Relaxed structures from a DFT study of interstitial Ti in InAl7N8 (Cm)

They can include metastable forms and reference structures, such as a clean host or a free molecule. Learned potentials proposed many of the starting structures, and made any amorphous part.

A periodic cell (Al28In4N32Ti, charge -4), relaxed in DD-RSH-CAM:
65
Lattice="-5.0701 6.3149 5.4776 5.0701 6.3149 -5.4776 -5.1002 6.3149 -5.4806" pbc="T T T"
N -1.414 11.693 -9.244
N -1.056 9.486 -7.929
Al -0.033 11.106 -7.943
Al -2.334 12.509 -7.503
Al -2.814 9.467 -7.341
Al 2.408 9.456 -7.254
N -0.415 12.8 -7.2
Al -4.455 15.604 -5.786
In 0.164 9.52 -5.597
N -2.574 12.468 -5.591
In -4.924 12.932 -5.555
N -2.608 15.819 -5.613
N -2.903 6.344 -5.458
Al -0.12 6.424 -5.489
N 1.77 6.421 -5.532
N -3.166 9.45 -5.469
Al -0.213 12.535 -5.381
In -5.113 18.468 -5.394
N 2.353 9.447 -5.334
Al 2.714 7.804 -4.551
N -5.573 7.902 -4.57
Al -2.462 10.973 -4.551
N -5.613 11.068 -4.578
Al -2.529 14.102 -4.647
Al -2.527 7.92 -4.547
N -0.65 7.869 -4.49
N -0.613 11.042 -4.342
N -3.166 4.743 -2.791
N 1.991 7.838 -2.776
Al -4.986 7.905 -2.823
Al -5.031 11.092 -2.828
Al -5.182 14.178 -2.754
N -3.227 14.187 -2.8
Al 0.016 7.832 -2.749
N -3.115 7.957 -2.72
N -3.151 11.025 -2.729
Al -0.242 4.747 -2.622
Al 0.014 11.047 -2.647
N 1.559 4.74 -2.536
N -5.63 9.497 -2.114
Al -7.472 9.451 -2.028
N -0.83 6.339 -1.949
N -0.544 9.409 -1.871
N -0.794 12.594 -1.891
N -0.737 3.13 -1.813
Al -2.679 6.339 -1.805
Al -2.456 9.485 -1.803
Al -7.609 12.632 -1.807
N -5.691 12.596 -1.815
Al -2.642 12.625 -1.846
In -5.212 9.446 -0.066
Al -0.07 3.156 0.016
N -3.287 6.203 0.015
N -3.017 9.52 0.058
Al -2.412 4.775 0.928
Al -7.534 11.098 0.907
N -5.612 11.209 1.008
Al -2.919 7.684 1.059
N -5.667 7.773 1.071
Ti -1.223 9.688 1.097
Al -3.096 11.288 1.122
N -1.148 7.689 1.231
N -3.097 4.752 2.75
Al -5.244 7.844 2.865
N -3.393 7.814 2.892

A periodic cell (Al28In4N32Ti, charge -2), relaxed in DD-RSH-CAM:
65
Lattice="-5.0701 6.3149 5.4776 5.0701 6.3149 -5.4776 -5.1002 6.3149 -5.4806" pbc="T T T"
Al -0.135 10.984 -8.228
N -1.125 9.43 -7.614
N -0.708 12.575 -7.353
Al -2.924 9.504 -7.21
Al -2.632 12.625 -7.248
N -2.684 6.494 -5.558
In 0.166 9.404 -5.58
N -2.759 15.802 -5.575
Al -0.229 12.416 -5.532
Al -4.722 16.163 -5.543
N 1.846 6.337 -5.447
Al -0.15 6.414 -5.427
N -3.281 9.488 -5.375
N -3.05 12.624 -5.432
N 2.4 9.419 -5.324
N -5.671 7.829 -4.498
Al 2.614 7.804 -4.492
Al -2.491 7.982 -4.5
N -5.694 11.017 -4.451
Al -2.621 11.046 -4.502
N -0.734 10.998 -4.475
Al -2.92 14.225 -4.519
N -0.634 7.877 -4.364
N -4.779 14.729 -4.263
N -3.222 4.664 -2.788
Al -5.077 7.843 -2.754
N -3.18 7.88 -2.682
Al -0.007 7.886 -2.657
N 1.913 7.869 -2.703
Al 0 11.034 -2.739
Al -5.017 11.055 -2.739
Al -0.121 4.803 -2.647
N 1.729 4.805 -2.649
N -3.126 10.99 -2.645
N -2.837 14.144 -2.64
Al -4.728 14.321 -2.348
N -5.712 9.455 -2.074
Al -7.578 9.475 -1.954
Al -2.667 6.242 -1.868
N -0.78 6.349 -1.877
N -5.569 12.65 -1.867
N -0.649 12.564 -1.916
Al -7.493 12.717 -1.905
N -0.575 3.169 -1.801
Al -2.496 12.55 -1.754
Al -2.511 3.141 -1.732
Al -2.486 9.421 -1.726
N -0.535 9.467 -1.744
N -3.389 5.988 -0.136
In -5.348 9.479 -0.026
In -9.951 12.445 0.006
Al -0.148 3.141 0.097
N -3.123 9.394 0.074
In -0.452 6.627 0.201
Al -3.385 7.584 0.819
Al -7.624 11.159 0.87
Al -2.48 4.71 0.972
N -5.358 7.651 0.954
Al -2.859 11.097 0.979
N -1.057 10.764 1.083
N -5.713 11.211 1.05
Ti -1.48 8.943 1.547
N -3.133 4.784 2.746
N -3.254 7.902 2.746
Al -5.222 7.843 2.791

A periodic cell (Al28In4N32Ti, charge -1, net moment 1 μB), relaxed in DD-RSH-CAM:
65
Lattice="-5.0701 6.3149 5.4776 5.0701 6.3149 -5.4776 -5.1002 6.3149 -5.4806" pbc="T T T"
Al -0.082 11.009 -8.251
N -0.758 9.393 -7.412
N -0.693 12.592 -7.381
Al -2.604 12.637 -7.267
Al -2.731 9.508 -7.16
N -2.678 6.47 -5.552
N -2.795 15.814 -5.564
N 2.136 9.404 -5.461
Al -0.301 12.478 -5.523
Al -4.783 16.126 -5.519
N 1.829 6.331 -5.445
Al -0.157 6.36 -5.415
Al -5.13 9.466 -5.409
N -3.197 9.496 -5.365
In 0.038 9.496 -5.442
N -2.941 12.632 -5.444
Al 2.564 7.829 -4.533
N -5.715 7.902 -4.531
Al -2.484 7.948 -4.49
N -5.752 10.967 -4.492
Al -2.614 11.086 -4.473
Al -2.966 14.229 -4.532
N -0.618 7.853 -4.395
N -0.753 11.08 -4.407
N -4.8 14.624 -4.321
N -3.2 4.644 -2.778
Al -5.1 7.862 -2.775
Al -5.046 11.035 -2.764
N -3.189 7.881 -2.702
Al -0.005 7.889 -2.659
N 1.907 7.879 -2.727
N -3.154 11.014 -2.651
Al -0.004 11.069 -2.692
Al -0.064 4.791 -2.63
N 1.804 4.758 -2.627
N -2.926 14.182 -2.582
Al -4.761 14.204 -2.511
N -5.734 9.46 -2.066
Al -2.678 6.242 -1.883
N -0.77 6.343 -1.901
Al -7.598 9.477 -1.94
N -5.573 12.643 -1.873
N -0.655 12.612 -1.896
Al -7.497 12.693 -1.896
Al -2.43 3.165 -1.794
N -0.55 3.168 -1.78
N -0.551 9.477 -1.76
Al -2.5 9.433 -1.736
Al -2.506 12.567 -1.743
N -3.453 5.964 -0.172
In -5.338 9.477 -0.026
In -9.981 12.457 0.037
N -3.129 9.414 0.05
In -0.592 6.628 0.181
Al -3.377 7.566 0.775
Al -2.552 4.683 0.924
Al -7.623 11.142 0.88
N -5.311 7.68 0.999
Al -2.837 11.095 0.972
N -1.057 10.729 1.139
N -5.704 11.189 1.077
Ti -1.573 8.89 1.548
N -3.141 4.782 2.729
Al -5.118 7.864 2.824
N -3.167 7.941 2.787
